Relaxed surfaces of RuAs (Pnma)

Miller indices refer to the conventional cell with roughly a = 5.7 Å, b = 3.3 Å, c = 6.3 Å. A slab's termination, or an adsorbate's site, needn't be the most stable one. Unless it was free, the lattice is the bulk crystal's, which may come from another functional.

A (101) slab (12 As and 12 Ru atoms), relaxed in r2SCAN:
24
Lattice="3.3446 0 0 0 8.5536 0 0 0 26.1066" pbc="T T F"
As 0.836 7.578 7.304
As 0.836 2.767 7.781
Ru 2.508 0.814 7.943
Ru 0.836 5.206 8.132
Ru 2.508 3.234 9.633
Ru 0.836 7.647 9.724
As 2.508 5.725 9.758
As 2.508 0.837 10.37
As 0.836 2.982 11.492
Ru 2.508 4.77 12.145
As 0.836 6.633 12.052
Ru 0.836 0.566 12.231
Ru 2.508 7.125 13.877
Ru 0.836 2.921 13.963
As 2.508 1.058 14.056
As 2.508 4.709 14.616
As 0.836 6.854 15.738
As 0.836 1.966 16.35
Ru 2.508 0.044 16.384
Ru 0.836 4.458 16.475
Ru 2.508 2.485 17.976
Ru 0.836 6.878 18.165
As 2.508 4.924 18.327
As 2.508 0.113 18.804

A (210) slab (20 As and 20 Ru atoms), relaxed in r2SCAN:
40
Lattice="6.3461 0 0 0 8.8111 0 0 0 24.6835" pbc="T T F"
As 3.812 1.377 7.324
As 5.707 5.783 7.324
Ru 5.095 3.481 7.786
Ru 4.424 7.887 7.786
As 0.603 2.289 8.549
As 2.57 6.695 8.549
Ru 2.005 0.323 8.713
Ru 1.168 4.729 8.713
As 3.459 3.883 9.373
As 6.06 8.288 9.373
Ru 4.504 1.383 9.734
Ru 5.015 5.788 9.734
Ru 1.875 2.623 10.758
Ru 1.298 7.029 10.758
As 2.776 0.215 10.965
As 0.397 4.62 10.965
As 5.992 1.824 11.545
As 3.527 6.229 11.545
Ru 4.483 3.769 11.79
Ru 5.037 8.174 11.79
Ru 1.31 0.64 12.898
Ru 1.863 5.045 12.898
As 2.819 2.585 13.143
As 0.354 6.99 13.143
As 5.949 4.193 13.722
As 3.57 8.599 13.722
Ru 5.048 1.785 13.93
Ru 4.471 6.19 13.93
Ru 1.33 3.025 14.954
Ru 1.843 7.431 14.954
As 0.286 0.525 15.315
As 2.887 4.931 15.315
Ru 5.178 4.085 15.974
Ru 4.341 8.49 15.974
As 3.775 2.119 16.138
As 5.744 6.524 16.138
Ru 1.922 0.927 16.902
Ru 1.251 5.332 16.902
As 0.638 3.03 17.364
As 2.535 7.436 17.364

A (013) slab (24 As and 24 Ru atoms), relaxed in r2SCAN:
48
Lattice="5.735 0 0 0 11.8722 0 0 0 23.8479" pbc="T T F"
As 4.176 1.231 6.976
As 1.724 4.082 6.975
As 4.463 7.166 6.977
As 1.182 10.019 6.972
Ru 0.093 2.621 7.997
Ru 0.26 5.681 8.025
Ru 2.813 8.559 7.996
Ru 2.646 11.617 8.024
Ru 3.119 5.584 8.17
Ru 5.522 11.521 8.166
Ru 2.913 2.628 8.837
Ru 5.728 8.565 8.835
As 4.67 4.225 9.31
As 3.972 10.163 9.31
As 1.197 1.02 9.443
As 1.708 6.959 9.441
As 1.772 3.777 10.815
As 1.134 9.715 10.815
As 4.046 1.814 11.031
Ru 0.05 5.493 10.975
As 4.597 7.75 11.027
Ru 2.858 11.43 10.975
Ru 2.878 5.925 11.338
Ru 0.03 11.863 11.345
Ru 0.01 2.838 12.509
Ru 2.897 8.772 12.503
As 1.73 1.013 12.821
As 1.179 6.949 12.817
Ru 2.917 3.269 12.873
Ru 5.725 9.205 12.873
As 4.639 4.985 13.033
As 4.001 10.92 13.033
As 4.575 1.804 14.407
As 4.065 7.743 14.405
As 1.803 4.538 14.538
As 1.104 10.472 14.538
Ru 2.861 0.198 15.013
Ru 0.045 6.135 15.011
Ru 0.252 3.179 15.678
Ru 2.654 9.114 15.682
Ru 3.127 3.082 15.823
Ru 5.513 9.018 15.824
Ru 5.681 0.204 15.852
Ru 2.96 6.142 15.851
As 1.596 1.596 16.871
As 4.592 4.681 16.872
As 1.308 7.531 16.872
As 4.049 10.616 16.876

A (011) slab (16 As and 16 Ru atoms), relaxed in r2SCAN:
32
Lattice="5.735 0 0 0 7.1735 0 0 0 25.188" pbc="T T F"
As 4.023 0.539 7.329
As 4.58 4.126 7.329
Ru 5.728 2.031 8.347
Ru 2.876 5.618 8.347
Ru 2.949 2.619 8.535
Ru 5.655 6.206 8.535
As 1.774 0.552 9.001
As 1.094 4.139 9.001
As 4.583 2.728 10.279
As 4.02 6.315 10.279
Ru 0.045 0.677 11.094
Ru 2.823 4.264 11.094
Ru 2.898 1.158 11.266
Ru 5.706 4.745 11.266
As 1.145 2.723 12.047
As 1.723 6.309 12.047
As 4.591 1.332 13.141
As 4.013 4.919 13.141
Ru 2.839 2.897 13.922
Ru 0.03 6.484 13.922
Ru 5.691 3.378 14.094
Ru 2.913 6.965 14.094
As 1.153 1.327 14.909
As 1.716 4.913 14.909
As 3.962 3.502 16.187
As 4.642 7.089 16.187
Ru 2.787 1.435 16.653
Ru 0.081 5.022 16.653
Ru 0.008 2.024 16.841
Ru 2.86 5.61 16.841
As 1.713 3.516 17.859
As 1.156 7.102 17.859

A (211) slab (24 As and 24 Ru atoms), relaxed in r2SCAN:
48
Lattice="7.1735 0 0 -3.1188 8.2407 0 0 0 25.9006" pbc="T T F"
As 5.767 1.051 7.331
As 2.147 0.631 7.539
As 2.456 5.496 7.869
As -0.931 5.819 7.891
Ru 4.048 7.37 7.881
Ru 2.127 3.089 8.031
Ru 1.072 7.503 8.068
Ru -1.016 3.383 8.185
As 4.136 2.987 9.275
As 0.616 2.559 9.724
Ru 5.832 0.99 9.841
Ru 0.674 5.099 9.829
Ru 2.712 1.094 10.02
Ru 4.828 5.29 10.025
As -2.344 7.813 10.04
As 1.24 7.41 10.437
As 2.738 4.971 11.224
Ru 4.359 2.957 11.799
As -0.811 4.543 11.776
Ru -0.73 7.063 11.809
Ru 1.268 3.155 12.03
Ru 3.378 7.236 11.951
As 6.39 1.611 12.136
As 2.772 1.177 12.549
As 1.282 7.068 13.358
As -2.337 6.634 13.77
Ru 2.786 5.09 13.875
Ru 0.676 1.009 13.955
Ru 4.783 1.182 14.097
As 4.865 3.702 14.13
Ru -0.306 5.288 14.107
As 1.315 3.274 14.682
As 2.814 0.835 15.47
As 6.397 0.432 15.866
Ru -0.774 2.954 15.881
Ru 1.341 7.151 15.886
Ru 3.38 3.145 16.077
Ru -1.779 7.255 16.065
As 3.437 5.686 16.182
As -0.083 5.257 16.631
Ru 5.07 4.862 17.721
Ru 2.981 0.742 17.838
Ru 1.927 5.156 17.875
Ru 0.006 0.874 18.025
As 4.984 2.425 18.015
As 1.597 2.749 18.036
As 1.906 7.613 18.367
As -1.713 7.193 18.575

A (212) slab (24 As and 24 Ru atoms), relaxed in r2SCAN:
48
Lattice="8.5536 0 0 3.8452 7.9278 0 0 0 25.7408" pbc="T T F"
Ru 7.738 0.258 7.609
As 1.039 1.775 7.733
As 5.73 1.381 8.06
Ru 3.344 1.331 8.414
As 6.705 6.921 8.67
Ru 9.148 6.993 8.864
Ru 7.686 2.692 9.098
As 9.452 4.468 9.172
As 11.652 6.438 9.16
As 5.701 4.071 9.605
Ru 0.933 0.432 9.775
Ru 3.296 4.098 9.897
Ru 5.312 1.821 10.6
Ru 7.531 5.347 10.601
As 2.863 1.669 10.682
As 9.416 7.258 11.148
As 7.704 1.299 11.17
Ru 9.52 3.08 11.364
As 5.814 6.885 11.562
Ru 3.328 6.72 11.7
Ru 5.279 4.333 12.11
As 2.831 4.4 12.301
Ru 3.817 0.376 12.68
As 7.686 4.109 12.708
As 5.577 2.077 13.037
Ru 9.445 5.809 13.064
As 1.878 1.785 13.444
Ru 7.984 1.852 13.635
Ru 5.226 7.393 14.044
As 11.294 7.227 14.182
Ru 3.742 3.105 14.381
As 5.559 4.886 14.575
As 7.692 6.855 14.596
Ru 5.731 0.838 15.143
Ru 7.95 4.363 15.144
As 10.399 4.516 15.062
Ru 1.413 2.087 15.847
Ru 3.776 5.753 15.97
As 7.561 2.114 16.139
As 3.811 1.716 16.572
Ru 5.577 3.493 16.646
As 5.456 7.675 16.584
Ru 7.96 7.12 16.88
As 10.402 7.192 17.075
Ru 9.918 4.854 17.331
As 7.532 4.804 17.685
As 3.67 4.41 18.011
Ru 5.524 5.927 18.136

A (111) slab (16 As and 16 Ru atoms), relaxed in r2SCAN:
32
Lattice="6.639 0 0 1.6849 6.9729 0 0 0 24.6836" pbc="T T F"
Ru 1.731 5.947 7.662
As 6.104 6.578 8.057
As 5.822 2.877 8.271
As 2.156 3.796 8.425
Ru 4.371 4.824 8.544
As 1.685 0.279 8.654
Ru 3.521 1.859 8.767
Ru 6.016 0.719 9.765
Ru 6.942 4.749 9.864
As 4.64 5.413 10.77
As 4.279 1.827 11.039
As 7.091 2.638 11.011
Ru 2.757 3.715 11.025
Ru 2.004 0.717 11.18
As 1.854 6.013 11.324
Ru 6.217 6.649 12.237
Ru 5.372 3.707 12.455
As 3.097 4.342 13.366
Ru 1.262 2.665 13.511
As 2.813 0.744 13.68
As 5.626 1.555 13.652
Ru 2.194 6.64 13.665
As 6.951 4.943 13.922
Ru 4.648 5.606 14.827
Ru 3.889 2.664 14.925
Ru 6.385 1.523 15.924
As 1.581 3.104 16.037
Ru 7.218 5.531 16.147
As 2.795 6.558 16.265
As 4.083 0.506 16.42
As 5.486 3.778 16.634
Ru 3.22 4.408 17.029

A (212) slab (24 As and 24 Ru atoms), relaxed in r2SCAN:
48
Lattice="8.5536 0 0 3.8452 7.9278 0 0 0 25.2028" pbc="T T F"
As 7.624 3.022 7.075
Ru 8.722 5.005 7.793
As 10.587 6.532 7.836
As 1.311 0.831 7.917
Ru 7.441 0.931 8.076
Ru 4.425 6.516 8.535
As 4.662 3.97 8.889
As 6.859 5.994 8.873
Ru 2.896 2.321 9.014
Ru 8.831 7.479 9.34
As 9.576 3.649 9.502
Ru 7.051 3.555 9.577
As 6.599 1.177 10.286
Ru 9.081 1.241 10.328
Ru 2.861 4.963 10.538
As 3.131 0.785 10.779
As 4.671 6.734 10.856
Ru 4.792 2.705 11.165
As 9.569 6.336 11.294
Ru 7.131 6.261 11.357
Ru 9.083 3.869 11.936
As 6.674 3.877 12.102
Ru 11.374 7.68 12.296
As 2.955 3.605 12.516
As 0.891 1.506 12.691
Ru 4.871 5.358 12.91
As 5.726 1.234 13.105
Ru 3.317 1.243 13.272
Ru 9.114 6.777 13.848
As 6.677 6.703 13.911
Ru 7.609 2.405 14.042
As 11.575 6.305 14.349
As 9.268 4.326 14.43
Ru 0.986 0.148 14.67
Ru 3.319 3.871 14.879
As 5.802 3.935 14.92
Ru 5.349 1.557 15.63
As 2.825 1.463 15.705
Ru 7.413 5.564 15.866
Ru 9.504 2.79 16.194
As 7.737 1.141 16.318
As 9.386 7.046 16.332
Ru 3.266 6.523 16.67
Ru 4.959 4.182 17.13
As 2.535 4.281 17.29
Ru 3.678 0.107 17.415
As 5.657 6.508 17.371
As 4.777 2.09 18.132
